Relaxed crystal structures

La12Ru36Si23B (P-6m2), relaxed in r2SCAN:
{"group": "P-6m2", "cell": {"a": 11.845, "c": 9.801}, "sites": [["B", "1a", 0, 0, 0], ["Si", "2g", 0, 0, 0.3301], ["Si", "3j", 0.5001, 0.4999, 0], ["Si", "6n", 0.4997, 0.5003, 0.3343], ["Si", "1e", "2/3", "1/3", 0], ["Si", "2i", "2/3", "1/3", 0.3333], ["Si", "3j", 0.167, 0.833, 0], ["Si", "6n", 0.1638, 0.8362, 0.3304], ["La", "1c", "1/3", "2/3", 0], ["La", "2h", "1/3", "2/3", 0.3337], ["La", "3j", 0.8352, 0.1648, 0], ["La", "6n", 0.8334, 0.1666, 0.3328], ["Ru", "6n", 0.0808, 0.9192, 0.1566], ["Ru", "3k", 0.0824, 0.9176, 0.5], ["Ru", "6n", 0.5832, 0.4168, 0.1669], ["Ru", "3k", 0.5834, 0.4166, 0.5], ["Ru", "12o", 0.5837, 0.9169, 0.1671], ["Ru", "6m", 0.5848, 0.9164, 0.5]]}

La12Ru36Si23C (P-6m2), relaxed in r2SCAN:
{"group": "P-6m2", "cell": {"a": 11.786, "c": 9.884}, "sites": [["C", "1a", 0, 0, 0], ["Si", "2g", 0, 0, 0.3256], ["Si", "3j", 0.4999, 0.5001, 0], ["Si", "6n", 0.4992, 0.5008, 0.3357], ["Si", "1e", "2/3", "1/3", 0], ["Si", "2i", "2/3", "1/3", 0.3337], ["Si", "3j", 0.1695, 0.8305, 0], ["Si", "6n", 0.1605, 0.8395, 0.3281], ["La", "1c", "1/3", "2/3", 0], ["La", "2h", "1/3", "2/3", 0.334], ["La", "3j", 0.8308, 0.1692, 0], ["La", "6n", 0.8345, 0.1655, 0.3327], ["Ru", "6n", 0.0797, 0.9203, 0.1458], ["Ru", "3k", 0.0809, 0.9191, 0.5], ["Ru", "6n", 0.5832, 0.4168, 0.1674], ["Ru", "3k", 0.5833, 0.4167, 0.5], ["Ru", "12o", 0.5843, 0.9176, 0.1679], ["Ru", "6m", 0.5868, 0.9163, 0.5]]}

La12Ru36Si23C (P-6m2), relaxed in PBEsol:
{"group": "P-6m2", "cell": {"a": 11.262, "c": 10.606}, "sites": [["C", "1a", 0, 0, 0], ["Si", "2g", 0, 0, 0.319], ["Si", "3j", 0.4956, 0.5044, 0], ["Si", "6n", 0.5026, 0.4974, 0.3378], ["Si", "1e", "2/3", "1/3", 0], ["Si", "2i", "2/3", "1/3", 0.3284], ["Si", "3j", 0.1758, 0.8242, 0], ["Si", "6n", 0.1569, 0.8431, 0.3293], ["La", "1c", "1/3", "2/3", 0], ["La", "2h", "1/3", "2/3", 0.3405], ["La", "3j", 0.8323, 0.1677, 0], ["La", "6n", 0.8325, 0.1675, 0.331], ["Ru", "6n", 0.0808, 0.9192, 0.1395], ["Ru", "3k", 0.0797, 0.9203, 0.5], ["Ru", "6n", 0.5827, 0.4173, 0.1624], ["Ru", "3k", 0.5855, 0.4145, 0.5], ["Ru", "12o", 0.5738, 0.9074, 0.1753], ["Ru", "6m", 0.5886, 0.9182, 0.5]]}

La12Ru36Si23N (P-6m2), relaxed in r2SCAN:
{"group": "P-6m2", "cell": {"a": 11.775, "c": 9.9}, "sites": [["N", "1a", 0, 0, 0], ["Si", "2g", 0, 0, 0.3243], ["Si", "3j", 0.4997, 0.5003, 0], ["Si", "6n", 0.4991, 0.5009, 0.3364], ["Si", "1e", "2/3", "1/3", 0], ["Si", "2i", "2/3", "1/3", 0.3337], ["Si", "3j", 0.1708, 0.8292, 0], ["Si", "6n", 0.1593, 0.8407, 0.3274], ["La", "1c", "1/3", "2/3", 0], ["La", "2h", "1/3", "2/3", 0.3339], ["La", "3j", 0.8286, 0.1714, 0], ["La", "6n", 0.8346, 0.1654, 0.3326], ["Ru", "6n", 0.0798, 0.9202, 0.143], ["Ru", "3k", 0.0803, 0.9197, 0.5], ["Ru", "6n", 0.5832, 0.4168, 0.1676], ["Ru", "3k", 0.5834, 0.4166, 0.5], ["Ru", "12o", 0.5845, 0.9178, 0.1685], ["Ru", "6m", 0.5878, 0.9165, 0.5]]}

La11LuRu36Si23C (Amm2), relaxed in r2SCAN:
{"group": "Amm2", "cell": {"a": 9.913, "b": 11.74, "c": 20.367}, "sites": [["C", "2a", 0, 0, 0.0014], ["Si", "4c", 0.3242, 0, -0.0013], ["Si", "2a", 0, 0, 0.4998], ["Si", "4d", 0, 0.75, 0.7504], ["Si", "4c", 0.3364, 0, 0.499], ["Si", "8f", 0.3355, 0.7491, 0.7508], ["Si", "2a", 0, 0, 0.6655], ["Si", "4c", 0.3335, 0, 0.6667], ["Si", "2a", 0, 0, 0.1691], ["Si", "4d", 0, 0.2562, 0.9146], ["Si", "4c", 0.3287, 0, 0.1608], ["Si", "8f", 0.3268, 0.2382, 0.9206], ["La", "2a", 0, 0, 0.3325], ["La", "4c", 0.3342, 0, 0.3337], ["Lu", "2a", 0, 0, 0.8183], ["La", "4d", 0, 0.2478, 0.5842], ["La", "4c", 0.332, 0, 0.8353], ["La", "8f", 0.3333, 0.2519, 0.5828], ["Ru", "4c", 0.148, 0, 0.0798], ["Ru", "8f", 0.1409, 0.1172, 0.958], ["Ru", "2b", 0.5, 0, 0.0805], ["Ru", "4e", 0.5, 0.1207, 0.9598], ["Ru", "4c", 0.168, 0, 0.5831], ["Ru", "8f", 0.1663, 0.8764, 0.7097], ["Ru", "2b", 0.5, 0, 0.5834], ["Ru", "4e", 0.5, 0.8752, 0.7086], ["Ru", "8f", 0.1673, 0.7553, 0.8334], ["Ru", "8f", 0.1677, 0.374, 0.7079], ["Ru", "8f", 0.1686, 0.8745, 0.4585], ["Ru", "4e", 0.5, 0.7525, 0.8357], ["Ru", "4e", 0.5, 0.3768, 0.7069], ["Ru", "4e", 0.5, 0.8705, 0.458]]}

La11YRu36Si23C (Amm2), relaxed in r2SCAN:
{"group": "Amm2", "cell": {"a": 9.912, "b": 11.748, "c": 20.371}, "sites": [["C", "2a", 0, 0, 0.001], ["Si", "4c", 0.3244, 0, -0.001], ["Si", "2a", 0, 0, 0.4999], ["Si", "4d", 0, 0.7503, 0.7505], ["Si", "4c", 0.3361, 0, 0.4991], ["Si", "8f", 0.3357, 0.7489, 0.7507], ["Si", "2a", 0, 0, 0.6663], ["Si", "4c", 0.3336, 0, 0.6667], ["Si", "2a", 0, 0, 0.1692], ["Si", "4d", 0, 0.2555, 0.9146], ["Si", "4c", 0.3283, 0, 0.1606], ["Si", "8f", 0.3271, 0.2387, 0.9205], ["La", "2a", 0, 0, 0.3328], ["La", "4c", 0.3341, 0, 0.3336], ["Y", "2a", 0, 0, 0.8233], ["La", "4d", 0, 0.2472, 0.5845], ["La", "4c", 0.3328, 0, 0.835], ["La", "8f", 0.3331, 0.252, 0.5828], ["Ru", "4c", 0.1472, 0, 0.0798], ["Ru", "8f", 0.1419, 0.1178, 0.9586], ["Ru", "2b", 0.5, 0, 0.0806], ["Ru", "4e", 0.5, 0.1208, 0.9598], ["Ru", "4c", 0.1677, 0, 0.5832], ["Ru", "8f", 0.1669, 0.8759, 0.7093], ["Ru", "2b", 0.5, 0, 0.5834], ["Ru", "4e", 0.5, 0.8751, 0.7085], ["Ru", "8f", 0.1678, 0.754, 0.8334], ["Ru", "8f", 0.1676, 0.3742, 0.708], ["Ru", "8f", 0.1683, 0.8744, 0.4586], ["Ru", "4e", 0.5, 0.7522, 0.8357], ["Ru", "4e", 0.5, 0.377, 0.7068], ["Ru", "4e", 0.5, 0.8707, 0.4581]]}

La11YRu36Si23C (Amm2), relaxed in r2SCAN:
{"group": "Amm2", "cell": {"a": 13.067, "b": 17.723, "c": 10.245}, "sites": [["C", "2a", 0, 0, -0.0003], ["Si", "4d", 0, 0.3331, 0.0006], ["Si", "2a", 0, 0, 0.3326], ["Si", "4d", 0, 0.3316, 0.331], ["Y", "2a", 0, 0, 0.6469], ["La", "4d", 0, 0.3339, 0.6661], ["Si", "4c", 0.2479, 0, 0.998], ["Si", "8f", 0.2496, 0.3336, -0.0002], ["Si", "4c", 0.2467, 0, 0.3272], ["Si", "8f", 0.2465, 0.3374, 0.3374], ["La", "4c", 0.2496, 0, 0.6689], ["La", "8f", 0.2498, 0.3333, 0.6662], ["Si", "2b", 0.5, 0, 0.0011], ["Si", "4e", 0.5, 0.3331, 0.0001], ["Si", "2b", 0.5, 0, 0.3315], ["Si", "4e", 0.5, 0.3332, 0.3331], ["La", "2b", 0.5, 0, 0.6638], ["La", "4e", 0.5, 0.3322, 0.6678], ["Ru", "4c", 0.1153, 0, 0.1583], ["Ru", "8f", 0.1108, 0.0781, 0.9174], ["Ru", "8f", 0.1249, 0.3374, 0.1671], ["Ru", "8f", 0.1241, 0.4168, 0.9157], ["Ru", "8f", 0.1252, 0.249, 0.9187], ["Ru", "4c", 0.3735, 0, 0.1651], ["Ru", "8f", 0.3756, 0.0827, 0.9168], ["Ru", "8f", 0.3735, 0.3345, 0.1677], ["Ru", "8f", 0.374, 0.4167, 0.9144], ["Ru", "8f", 0.3731, 0.2489, 0.9176]]}

La8YRu27Si17C (Amm2), no spin, relaxed in r2SCAN:
{"group": "Amm2", "cell": {"a": 9.996, "b": 17.501, "c": 10.123}, "sites": [["C", "2a", 0, 0, 0.0019], ["Si", "4d", 0, 0.3333, 0.0007], ["Si", "2a", 0, 0, 0.3393], ["Si", "4d", 0, 0.3283, 0.3274], ["Y", "2a", 0, 0, 0.6491], ["La", "4d", 0, 0.3335, 0.6666], ["Si", "4c", 0.3226, 0, 0.997], ["Si", "8f", 0.3376, 0.3332, 0.0002], ["Si", "4c", 0.3282, 0, 0.3182], ["Si", "8f", 0.3268, 0.3422, 0.3426], ["La", "4c", 0.333, 0, 0.6652], ["La", "8f", 0.3333, 0.3322, 0.6681], ["Ru", "4c", 0.1463, 0, 0.159], ["Ru", "8f", 0.1401, 0.0784, 0.9158], ["Ru", "8f", 0.1693, 0.3374, 0.1664], ["Ru", "8f", 0.1684, 0.4164, 0.9153], ["Ru", "8f", 0.1693, 0.2491, 0.9192], ["Ru", "2b", 0.5, 0, 0.1591], ["Ru", "4e", 0.5, 0.0796, 0.9193], ["Ru", "4e", 0.5, 0.3366, 0.1719], ["Ru", "4e", 0.5, 0.4174, 0.9098], ["Ru", "4e", 0.5, 0.2457, 0.919]]}

CaLa8Ru27Si17C (Amm2), relaxed in r2SCAN:
{"group": "Amm2", "cell": {"a": 9.949, "b": 17.551, "c": 10.155}, "sites": [["C", "2a", 0, 0, 0.0026], ["Si", "4d", 0, 0.334, 0.0007], ["Si", "2a", 0, 0, 0.3409], ["Si", "4d", 0, 0.3287, 0.3275], ["Ca", "2a", 0, 0, 0.6535], ["La", "4d", 0, 0.3329, 0.6681], ["Si", "4c", 0.3225, 0, 0.997], ["Si", "8f", 0.3379, 0.333, 0.0003], ["Si", "4c", 0.3287, 0, 0.3182], ["Si", "8f", 0.3265, 0.3423, 0.3425], ["La", "4c", 0.3297, 0, 0.6645], ["La", "8f", 0.3332, 0.3324, 0.6679], ["Ru", "4c", 0.1461, 0, 0.1596], ["Ru", "8f", 0.14, 0.0789, 0.9182], ["Ru", "8f", 0.1696, 0.3354, 0.1664], ["Ru", "8f", 0.1693, 0.4153, 0.9123], ["Ru", "8f", 0.1689, 0.2487, 0.9202], ["Ru", "2b", 0.5, 0, 0.1585], ["Ru", "4e", 0.5, 0.079, 0.9176], ["Ru", "4e", 0.5, 0.3365, 0.1722], ["Ru", "4e", 0.5, 0.4172, 0.9093], ["Ru", "4e", 0.5, 0.2453, 0.9194]]}

CaLa8Ru27Si17C (Cm), relaxed in r2SCAN:
{"group": "Cm", "cell": {"a": 10.238, "b": 17.718, "c": 9.781, "beta": 89.99}, "sites": [["C", "2a", -0.0003, 0, -0.0002], ["Si", "4b", 0, 0.3334, 0.0003], ["Si", "2a", 0.337, 0, 0.0003], ["Si", "4b", 0.3312, 0.3314, 0], ["La", "2a", 0.6654, 0, 0.0027], ["La", "4b", 0.6675, 0.3326, -0.0005], ["Si", "2a", -0.0017, 0, 0.3285], ["Si", "2a", 0.0001, 0, 0.6712], ["Si", "4b", 0.0005, 0.3339, 0.3358], ["Si", "4b", 0, 0.3334, 0.6637], ["Si", "2a", 0.3258, 0, 0.3294], ["Si", "2a", 0.3247, 0, 0.6704], ["Si", "4b", 0.3371, 0.3385, 0.3292], ["Si", "4b", 0.3373, 0.3375, 0.6703], ["Ca", "2a", 0.6653, 0, 0.3335], ["La", "2a", 0.665, 0, 0.6645], ["La", "4b", 0.6671, 0.3329, 0.333], ["La", "4b", 0.6671, 0.3328, 0.6673], ["Ru", "2a", 0.1591, 0, 0.151], ["Ru", "2a", 0.1589, 0, 0.85], ["Ru", "4b", 0.9215, 0.0796, 0.1493], ["Ru", "4b", 0.9205, 0.0795, 0.8496], ["Ru", "4b", 0.1669, 0.3354, 0.1682], ["Ru", "4b", 0.1667, 0.3354, 0.8321], ["Ru", "4b", 0.9132, 0.4157, 0.168], ["Ru", "4b", 0.9134, 0.4158, 0.8321], ["Ru", "4b", 0.9194, 0.2488, 0.1684], ["Ru", "4b", 0.9193, 0.249, 0.8321], ["Ru", "2a", 0.1631, 0, 0.4992], ["Ru", "4b", 0.9189, 0.0818, 0.5], ["Ru", "4b", 0.1696, 0.3353, 0.4995], ["Ru", "4b", 0.9117, 0.417, 0.4998], ["Ru", "4b", 0.9181, 0.2476, 0.4994]]}

CaLa8Ru27Si17C (Cm), relaxed in r2SCAN:
{"group": "Cm", "cell": {"a": 10.121, "b": 17.459, "c": 10.031, "beta": 89.81}, "sites": [["C", "2a", 0.0041, 0, 0.0011], ["Si", "4b", -0.0001, 0.3329, 0.0023], ["Si", "2a", 0.3425, 0, 0.0095], ["Si", "4b", 0.3281, 0.3295, -0.0054], ["Ca", "2a", 0.6533, 0, -0.0011], ["La", "4b", 0.6668, 0.3321, 0.0013], ["Si", "2a", -0.0222, 0, 0.3221], ["Si", "2a", 0.0392, 0, 0.6779], ["Si", "4b", 0.0026, 0.3307, 0.3382], ["Si", "4b", -0.0036, 0.3354, 0.6611], ["Si", "2a", 0.3264, 0, 0.3251], ["Si", "2a", 0.2931, 0, 0.6704], ["Si", "4b", 0.3536, 0.3524, 0.3295], ["Si", "4b", 0.3364, 0.3386, 0.6751], ["La", "2a", 0.6561, 0, 0.3289], ["La", "2a", 0.6486, 0, 0.673], ["La", "4b", 0.675, 0.3306, 0.3328], ["La", "4b", 0.6642, 0.328, 0.6666], ["Ru", "2a", 0.159, 0, 0.162], ["Ru", "2a", 0.1592, 0, 0.8764], ["Ru", "4b", 0.9165, 0.0776, 0.128], ["Ru", "4b", 0.9159, 0.0782, 0.8448], ["Ru", "4b", 0.1704, 0.3368, 0.1705], ["Ru", "4b", 0.1615, 0.3364, 0.8317], ["Ru", "4b", 0.915, 0.4131, 0.1706], ["Ru", "4b", 0.9059, 0.4161, 0.8323], ["Ru", "4b", 0.9222, 0.2456, 0.1715], ["Ru", "4b", 0.917, 0.2507, 0.8305], ["Ru", "2a", 0.1573, 0, 0.4761], ["Ru", "4b", 0.9078, 0.0742, 0.5189], ["Ru", "4b", 0.1712, 0.3387, 0.4998], ["Ru", "4b", 0.9051, 0.4168, 0.4986], ["Ru", "4b", 0.9192, 0.2446, 0.5001]]}
